Relaxed structures: amorphous Ge20Se44Te36

A learned potential made each cell by melting and quenching, and DFT then relaxed it at 0 K.

A cell of the glass, with its volume free (Ge20Se44Te36), relaxed in r2SCAN+rVV10:
100
Lattice="14.9528 0 0 0 14.9528 0 0 0 14.9528" pbc="T T T"
Te 4.74 6.549 0.206
Te 8.258 11.382 0.172
Te 0.593 8.181 0.308
Te 12.408 10.535 0.755
Se 7.243 4.002 0.865
Te 2.238 10.35 0.871
Te 11.197 8.092 1.002
Te 6.828 13.551 1.11
Te 1.03 0.783 1.372
Ge 9.281 2.951 1.491
Te 0.04 4.817 1.563
Se 10.778 4.8 1.851
Te 4.6 2.641 2.261
Se 8.018 7.739 2.397
Te 14.539 13.674 2.791
Te 4.074 6.607 2.904
Te 14.598 7.793 2.863
Se 3.536 12.978 3.04
Se 10.346 13.229 3.238
Te 11.389 0.584 3.308
Te 13.434 10.365 3.295
Ge 9.427 6.043 3.371
Se 13.797 3.494 3.489
Se 9.159 1.855 3.583
Ge 6.481 6.815 3.937
Te 2.721 1.725 4.124
Te 2.654 9.267 4.094
Te 4.839 11.002 4.254
Se 11.071 7.401 4.439
Ge 1.55 12.912 4.367
Se 7.757 4.924 4.677
Te 0.955 3.695 4.939
Se 1.06 10.839 5.47
Se 5.774 1.162 5.579
Ge 9.706 13.147 5.554
Te 12.435 5.671 5.723
Te 5.932 8.473 5.881
Se 7.402 12.598 5.857
Se 2.211 14.251 6.24
Se 4.545 4.794 6.333
Te 13.405 0.417 6.407
Se 11.2 11.505 6.388
Se 9.642 0.369 6.526
Ge 7.33 14.784 6.827
Se 8.293 8.375 6.892
Ge 5.215 2.712 7.315
Se 13.557 2.798 7.37
Te 0.229 13.826 7.779
Se 11.712 6.887 7.887
Se 3.621 8.139 8.162
Ge 3.536 5.797 8.294
Se 7.277 3.23 8.408
Se 3.517 1.573 8.541
Te 11.233 2.732 8.537
Se 1.342 4.906 8.472
Se 14.721 8.455 8.728
Se 6.161 10.904 8.823
Ge 10.913 11.569 8.75
Ge 7.791 9.205 9.068
Se 6.602 14.42 9.064
Ge 11.448 5.124 9.439
Ge 1.914 8.764 9.706
Se 10.014 13.584 9.662
Ge 2.639 3.385 9.801
Se 10.005 9.635 9.812
Se 13.042 11.621 9.824
Se 2.54 11.07 9.978
Ge 7.124 1.565 10.074
Se 4.428 4.896 10.301
Se 13.383 0.399 10.832
Se 9.707 5.863 10.849
Ge 4.792 10.733 10.78
Te 13.598 4.957 10.94
Te 6.997 7.489 10.898
Ge 14.278 7.492 10.875
Se 9.307 1.565 11.05
Ge 11.999 13.44 10.973
Se 1.577 7.546 11.719
Se 5.515 2.088 11.763
Te 1.329 2.575 11.898
Se 4.902 8.661 11.916
Se 2.149 0.147 11.957
Se 12.586 8.67 11.969
Te 5.62 12.887 12.05
Ge 14.859 14.49 12.558
Ge 11.341 6.667 12.668
Te 8.873 12.436 12.7
Ge 8.528 2.13 13.23
Te 14.598 11.946 13.154
Se 11.444 13.101 13.24
Se 2.045 11.027 13.336
Se 6.52 0.855 13.521
Te 8.204 4.69 13.527
Te 9.444 8.16 13.851
Te 13.377 5.155 14.356
Te 14.01 1.1 14.451
Se 2.756 5.176 14.491
Te 4.531 12.901 14.655
Se 10.162 1.443 14.814
Te 3.324 2.626 14.768

A cell of the glass, with its volume free (Ge20Se44Te36), relaxed in r2SCAN+rVV10:
100
Lattice="14.7808 0 0 0 14.7808 0 0 0 14.7808" pbc="T T T"
Te 11.534 9.076 0.332
Te 3.773 3.065 0.386
Se 6.952 5.068 0.387
Te 9.277 7.291 0.433
Se 1.298 10.183 0.723
Se 0.033 2.429 1.034
Se 11 2.26 1.179
Se 4.544 7.834 1.232
Se 8.247 10.938 1.199
Ge 8.957 13.225 1.382
Te 7.169 1.956 1.613
Te 11.477 13.108 1.894
Se 12.385 5.607 2.003
Ge 2.223 14.04 2.266
Se 12.839 9.478 2.503
Se 1.156 6.938 2.606
Se 0.045 13.13 2.704
Se 7.269 14.422 2.664
Ge 1.422 11.198 2.87
Ge 13.608 7.281 3.124
Se 3.548 12.249 3.117
Te 11.902 0.807 3.183
Te 2.795 1.583 3.348
Se 7.81 7.921 3.326
Ge 8.493 10.206 3.42
Te 8.356 3.609 3.78
Se 0.024 3.917 4.092
Se 3.767 4.633 4.21
Se 4.202 8.893 4.248
Te 11.016 5.445 4.304
Ge 1.971 8.09 4.506
Se 0.644 10.052 4.808
Se 10.519 10.435 4.765
Se 7.062 11.539 4.798
Se 4.565 0.792 5.032
Te 8.465 1.286 5.401
Se 12.905 7.046 5.382
Te 12.757 3.026 5.495
Ge 1.736 4.648 5.52
Se 0.784 14.252 5.779
Te 7.768 7.767 5.906
Se 5.157 4.564 6.121
Te 13.134 0.124 6.16
Ge 8.98 11.456 6.203
Se 1.69 6.845 6.519
Te 5.142 8.403 6.616
Ge 4.235 2.446 6.761
Te 8.96 4.941 6.763
Te 10.216 2.356 7.247
Se 9.423 13.62 7.159
Se 1.99 3.073 7.313
Se 13.357 12.082 7.639
Se 5.527 12.89 7.602
Te 13.192 9.542 8.135
Te 1.852 14.394 8.096
Se 8.581 10.501 8.394
Ge 7.706 12.733 8.579
Se 5.452 1.871 8.747
Te 14.083 5.927 8.874
Te 1.459 9.792 8.982
Ge 0.567 12.317 8.963
Te 7.082 7.701 9.113
Se 11.885 4.546 9.222
Te 9.606 6.281 9.238
Te 5.962 5.159 9.379
Ge 5.261 14.344 9.475
Se 13.296 1.345 9.783
Te 3.317 5.992 9.789
Te 4.245 10.238 9.88
Te 11.782 9.931 10.52
Se 7.354 13.906 10.58
Se 3.47 13.976 10.935
Ge 11.916 2.862 11
Se 9.737 2.098 11.158
Ge 3.997 8.015 11.325
Se 0.07 12.793 11.29
Te 0.394 5.984 11.363
Ge 14.322 0.316 11.653
Te 6.334 2.878 11.995
Ge 3.144 11.676 11.995
Se 1.268 1.94 12.054
Te 8.251 10.424 12.096
Se 6.059 7.522 12.401
Te 13.772 9.862 12.403
Te 10.062 12.494 12.526
Te 9.755 8.143 12.588
Se 2.294 8.394 12.919
Te 8.698 3.79 13.006
Se 12.627 3.873 13.016
Te 13.379 7.292 13.282
Se 3.403 4.89 13.426
Se 12.923 14.653 13.521
Te 5.499 1.046 13.87
Te 5.057 11.402 13.91
Se 8.601 14.051 13.931
Ge 1.669 1.578 14.345
Ge 5.193 6.331 14.275
Ge 12.817 2.024 14.529
Se 2.4 14.133 14.644
Ge 3.473 9.526 14.699

A cell of the glass, with its volume free (Ge20Se44Te36), relaxed in r2SCAN+rVV10:
100
Lattice="14.9668 0 0 0 14.9668 0 0 0 14.9668" pbc="T T T"
Te 6.591 4.616 0.054
Se 4.583 14.092 0.059
Te 8.249 13.131 0.418
Se 2.313 4.44 0.538
Te 4.001 9.505 0.48
Se 7.771 9.072 1.031
Te 13.775 10.989 0.996
Se 10.294 4.14 1.115
Se 11.488 0.705 1.177
Se 1.07 0.899 1.24
Se 3.624 5.944 1.83
Ge 8.24 11.179 2.081
Se 4.748 2.125 2.233
Ge 2.421 2.645 2.155
Se 14.811 6.344 2.371
Se 2.316 9.669 2.383
Ge 10.368 2.277 2.573
Se 8.312 1.222 3.16
Se 10.214 10.489 3.206
Te 11.561 12.629 3.221
Te 0.022 14.777 3.317
Se 11.362 6.924 3.378
Se 6.462 12.034 3.416
Ge 1.886 5.819 3.468
Se 5.816 8.179 3.754
Te 2.104 13.092 3.881
Se 8.271 4.9 4.166
Ge 3.582 8.816 4.242
Se 1.87 3.566 4.259
Ge 13.565 7.066 4.266
Se 11.639 2.965 4.5
Se 14.174 9.36 4.524
Ge 10.58 5.095 4.677
Ge 6.203 10.245 4.914
Te 3.76 0.014 5.009
Ge 7.964 2.677 5.001
Te 10.489 14.07 5.249
Se 2.431 7.087 5.394
Se 14.123 5.431 5.89
Se 4.036 10.505 5.886
Se 5.8 2.641 5.971
Se 7.993 10.161 6.445
Se 14.26 12.417 6.488
Ge 14.063 10.06 6.817
Se 9.212 1.874 6.884
Se 10.352 5.981 6.864
Te 1.058 2.205 7.445
Te 11.864 12.917 7.477
Se 6.529 14.018 7.509
Se 5.467 7.273 7.636
Ge 6.982 1.384 7.668
Ge 12.539 5.661 7.652
Te 4.001 14.347 7.702
Te 1.239 9.192 8.042
Te 11.872 9.425 8.103
Ge 6.737 9.208 8.232
Se 12.376 3.429 8.528
Te 3.37 3.065 8.689
Te 2.428 5.651 8.817
Te 0.14 14.425 9.131
Se 13.035 7.389 9.196
Te 8.285 4.397 9.253
Se 5.353 10.838 9.301
Ge 14.584 3.12 9.435
Ge 6.653 6.369 9.511
Te 9.524 13.757 9.483
Se 8.246 8.168 9.743
Te 6.694 2.325 10.096
Se 9.134 11.287 10.084
Se 0.479 5.121 10.437
Te 13.382 12.64 10.449
Te 0.497 10.061 10.583
Ge 6.935 11.465 10.998
Te 11.609 14.774 11.063
Te 14.742 1.256 11.261
Se 5.12 6.082 11.323
Te 2.734 8.396 11.369
Se 3.726 0.739 11.531
Te 12.179 4.851 11.554
Se 6.717 13.766 11.56
Se 3.387 11.868 12.101
Te 10.387 2.892 12.421
Te 12.192 9.248 12.464
Ge 4.606 13.81 12.678
Se 6.528 10.032 12.835
Te 7.088 6.305 13.004
Se 10.053 7.959 13.079
Te 3.175 2.523 13.326
Se 0.539 13.893 13.546
Se 13.043 5.657 13.819
Te 10.134 11.879 13.844
Te 2.57 7.59 13.916
Ge 8.664 9.738 13.888
Te 7.356 2.097 14.157
Te 1.928 11.777 14.174
Te 13.184 12.941 14.2
Se 13.858 8.941 14.309
Te 14.083 3.452 14.582
Ge 11.622 2.667 14.764
Ge 4.961 1.448 14.92

A cell of the glass, with its volume free (Ge20Se44Te36), relaxed in r2SCAN+rVV10:
100
Lattice="14.9215 0 0 0 14.9215 0 0 0 14.9215" pbc="T T T"
Te 5.107 9.249 0.031
Se 9.535 9.591 0.002
Se 10.817 3.676 0.28
Se 5.289 13.337 0.326
Se 0.879 7.44 0.914
Ge 13.529 8.147 0.887
Ge 14.607 11.866 0.891
Ge 6.18 11.324 1.235
Te 3.994 3.173 1.399
Se 13.552 13.869 1.643
Ge 0.506 0.409 1.656
Se 1.938 11.76 1.676
Se 13.087 10.29 1.812
Te 11.123 1.729 1.916
Te 8.722 11.171 1.852
Se 14.616 2.623 2.149
Te 8.616 0.739 2.191
Se 12.403 6.617 2.329
Te 8.642 7.196 2.949
Te 5.912 7.273 2.875
Ge 0.94 7.035 3.267
Se 2.481 5.21 3.423
Se 5.132 11.199 3.403
Se 1.795 0.17 3.62
Ge 1.465 12.754 3.82
Te 5.51 0.012 3.931
Te 9.469 4.688 3.872
Se 1.997 8.997 3.993
Te 7.225 2.14 4.217
Se 13.682 6.932 4.28
Te 10.541 13.333 4.47
Te 6.874 12.566 4.647
Se 14.306 11.978 4.659
Te 11.046 10.678 4.993
Te 12.786 14.813 5.209
Ge 5.633 7.641 5.517
Se 2.798 12.212 5.709
Ge 3.068 4.995 5.753
Te 11.206 2.105 5.945
Te 13.523 3.586 5.997
Se 7.665 8.796 6.144
Se 5.357 5.408 6.339
Ge 2.05 8.419 6.281
Te 2.819 2.525 6.457
Te 9.031 4.797 6.612
Ge 0.651 11.727 6.685
Se 4.253 9.057 6.818
Se 1.402 6.232 6.902
Te 10.528 7.083 7.09
Se 0.503 9.566 7.638
Te 11.3 10.452 7.711
Te 4.988 13.892 7.753
Te 8.851 0.831 8.119
Te 14.79 2.367 8.181
Te 12.882 6.155 8.252
Ge 7.536 9.64 8.418
Se 9.037 11.497 8.429
Se 14.783 13.092 8.424
Te 4.485 2.846 8.664
Se 10.832 14.276 8.707
Se 5.567 10.674 9.322
Te 7.121 13.957 9.439
Te 3.191 0.111 9.513
Se 12.666 2.778 9.656
Se 8.403 7.918 9.838
Te 1.772 12.572 10.04
Se 3.642 7.384 10.13
Te 12.357 8.126 10.202
Te 7.647 4.755 10.319
Ge 11.734 0.72 10.407
Se 6.712 2.46 11.044
Ge 5.016 9.13 11.054
Se 13.523 14.436 11.465
Se 0.377 5.49 11.6
Se 11.407 11.065 11.623
Se 11.529 4.751 11.74
Ge 2.23 6.991 12.011
Ge 14.038 7.5 12.048
Se 10.114 1.216 12.092
Se 2.951 2.818 12.149
Te 7.349 8.578 12.098
Te 9.209 5.514 12.456
Se 0.957 8.937 12.524
Se 7.685 11.958 12.503
Ge 5.219 3.349 12.674
Ge 12.615 12.696 12.84
Se 5.489 5.717 12.927
Te 3.924 10.646 12.863
Ge 11.556 2.809 13.113
Se 13.784 1.855 13.33
Ge 9.826 11.417 13.406
Se 14.798 11.919 13.461
Te 7.073 14.187 13.621
Se 12.416 7.609 13.812
Se 3.426 6.195 13.944
Ge 2.287 2.527 14.418
Se 1.691 0.229 14.534
Se 11.008 13.167 14.532
Te 6.066 2.183 14.824
Te 14.782 3.778 14.782

A cell of the glass, with its volume free (Ge20Se44Te36), relaxed in r2SCAN+rVV10:
100
Lattice="14.8063 0 0 0 14.8063 0 0 0 14.8063" pbc="T T T"
Se 9.852 1.501 0.075
Se 7.226 11.647 0.054
Te 10.144 7.267 0.207
Se 13.149 3.255 0.673
Se 0.748 11.79 0.749
Se 1.213 0.827 0.946
Ge 8.198 3.005 0.857
Se 4.117 13.459 0.976
Se 14.179 7.86 1.121
Se 3.601 3.856 1.238
Se 4.421 9.48 1.184
Se 6.606 1.331 1.405
Ge 11.689 1.599 1.639
Te 0.908 5.882 1.599
Te 12.633 14.017 1.658
Se 6.321 6.891 1.901
Se 9.226 4.347 2.496
Ge 4.924 2.434 2.639
Te 8.269 9.555 2.76
Te 13.777 4.392 2.902
Se 12.755 10.549 3.224
Ge 14.411 8.856 3.269
Ge 7.275 5.317 3.421
Se 9.46 11.722 3.423
Se 11.215 6.76 3.658
Se 1.817 9.62 3.697
Se 3.769 0.688 3.814
Se 11.231 2.33 3.853
Se 5.79 3.75 4.416
Ge 9.439 7.945 4.528
Te 5.642 10.94 4.579
Se 0.818 13.004 4.553
Se 7.435 14.746 4.571
Te 1.364 3.059 4.93
Se 3.446 6.496 4.859
Ge 7.752 12.456 4.926
Ge 13.475 12.017 4.951
Se 14.251 7.278 5.075
Te 13.131 1.131 5.206
Se 7.686 6.545 5.384
Ge 1.714 8.018 5.432
Te 11.575 13.672 5.599
Te 3.723 1.751 6.128
Te 11.263 5.041 6.226
Se 10.149 9.148 6.469
Te 4.357 12.483 6.453
Te 0.676 14.423 6.66
Se 13.738 10.647 6.883
Te 9.094 1.71 7.026
Te 6.644 0.371 7.126
Te 0.603 4.451 7.136
Te 4.378 5.68 7.092
Te 8.624 12.297 7.422
Se 2.067 9.083 7.525
Ge 11.003 7.21 7.664
Te 7.177 10.028 8.007
Se 13.224 7.688 8.489
Te 14.775 12.358 8.476
Ge 3.106 7.311 8.641
Te 12.001 3.885 8.74
Se 5.074 11.283 8.674
Te 0.33 2.313 8.936
Se 8.041 5.061 8.975
Ge 9.546 3.188 9.127
Se 2.78 1.58 9.447
Te 9.546 6.894 9.842
Se 10.963 11.422 9.986
Te 6.262 0.792 10.208
Se 1.603 6.201 10.17
Se 4.722 8.018 10.253
Te 10.275 13.913 10.285
Te 13.079 14.73 10.398
Te 12.785 8.511 10.854
Te 7.277 13.077 10.902
Se 4.955 4.347 11.009
Se 9.568 2.059 11.31
Ge 3.615 6.26 11.433
Ge 3.311 2.691 11.495
Te 9.357 10.391 11.725
Te 12.061 2.282 11.751
Se 0.618 11.517 11.804
Te 2.112 13.629 12.131
Te 13.247 6.279 12.444
Se 4.187 10.705 12.623
Se 1.49 3.506 12.817
Se 4.221 1.155 13.102
Te 10.744 5.383 13.051
Se 6.848 8.019 13.085
Te 7.64 13.795 13.591
Te 13.008 14.321 13.617
Se 3.139 6.83 13.681
Ge 14.057 11.946 13.689
Ge 4.641 8.652 13.776
Se 7.366 4.344 13.858
Te 10.417 11.573 13.943
Se 12.532 10.137 14.069
Ge 2.64 2.261 14.539
Ge 7.649 6.528 14.763
Ge 4.861 11.479 14.781
Ge 1.992 13.608 14.754

A cell of the glass, with its volume free (Ge20Se44Te36), relaxed in r2SCAN+rVV10:
100
Lattice="14.9129 0 0 0 14.9129 0 0 0 14.9129" pbc="T T T"
Te 11.59 2.981 0.055
Te 2.8 5.827 0.2
Te 9.578 12.635 0.15
Te 4.706 13.108 0.186
Te 13.284 10.027 0.298
Te 0.533 7.911 0.408
Te 7.394 6.155 0.764
Te 8.254 0.584 1.257
Se 11.355 5.189 1.454
Se 11.72 1.148 1.777
Ge 14.106 1.295 1.94
Te 4.244 9.611 1.854
Te 1.049 12.073 1.947
Te 4.173 6.796 2.339
Te 3.037 13.886 2.338
Se 3.705 3.157 2.637
Se 10.062 8.868 2.558
Te 7.484 9.01 2.555
Se 14.619 3.457 2.851
Te 7.784 2.673 3.052
Te 13.049 10.095 3.087
Te 7.26 11.67 3.61
Te 5.395 1.614 3.843
Te 9.796 12.445 3.924
Se 14.45 14.904 3.933
Se 0.154 8.987 4.176
Ge 2.834 3.903 4.712
Se 1.228 5.676 4.73
Ge 10.177 7.839 4.674
Se 8.778 5.921 4.836
Te 3.89 9.716 4.829
Ge 14.72 2.181 4.857
Se 12.259 6.814 5.237
Te 1.466 10.939 5.224
Se 11.196 2.938 5.615
Se 1.908 2.124 6.001
Se 11.505 14.597 5.984
Se 7.604 14.812 6.006
Ge 10.698 5.208 6.073
Se 4.437 4.877 6.189
Ge 10.34 11.162 6.204
Se 3.856 13.54 6.34
Se 9.184 9.135 6.404
Se 12.702 10.932 6.481
Se 13.32 2.96 6.632
Se 7.613 3.61 6.713
Ge 2.402 5.916 6.792
Te 5.149 11.414 7.058
Se 0.225 13.9 7.091
Ge 12.905 13.169 7.294
Ge 9.53 14.358 7.326
Ge 7.257 1.502 7.733
Se 2.529 8.081 7.707
Se 6.74 6.917 8.172
Se 9.493 12.166 8.237
Se 10.425 5.586 8.44
Se 5.054 1.704 8.548
Ge 4.388 14.353 8.54
Se 1.21 4.839 8.592
Ge 8.128 4.985 8.589
Se 13.68 7.937 8.669
Se 1.268 10.942 8.976
Se 9.081 0.886 9.154
Ge 0.912 7.11 9.179
Se 6.025 12.86 9.238
Ge 0.867 13.288 9.321
Te 12.041 13.15 9.733
Se 10.609 9.187 10.019
Se 4.719 9.438 10.05
Se 2.606 14.666 10.088
Ge 5.781 7.33 10.3
Se 7.862 3.596 10.544
Ge 12.765 8.67 10.73
Se 14.185 14.116 10.83
Se 4.4 5.487 10.959
Te 11.741 2.879 11.119
Te 14.421 3.221 11.307
Ge 1.089 10.214 11.256
Se 1.59 7.728 11.442
Se 7.541 7.071 11.903
Ge 6.472 4.93 11.978
Se 13.761 10.479 11.956
Se 12.573 6.861 12.279
Te 9.422 9.542 12.323
Ge 4.634 10.39 12.273
Se 6.399 0.93 12.413
Te 6.42 12.278 12.436
Te 10.449 12.167 12.502
Te 11.098 0.616 12.661
Se 2.47 11.334 12.802
Ge 14.759 6.786 13.116
Se 0.266 4.469 13.433
Te 8.684 1.961 13.784
Te 4.414 0.733 13.91
Te 5.199 8.62 14.067
Te 6.224 3.967 14.429
Te 9.933 6.258 14.562
Te 7.414 10.676 14.604
Te 0.465 0.746 14.697
Te 14.361 13.005 14.709
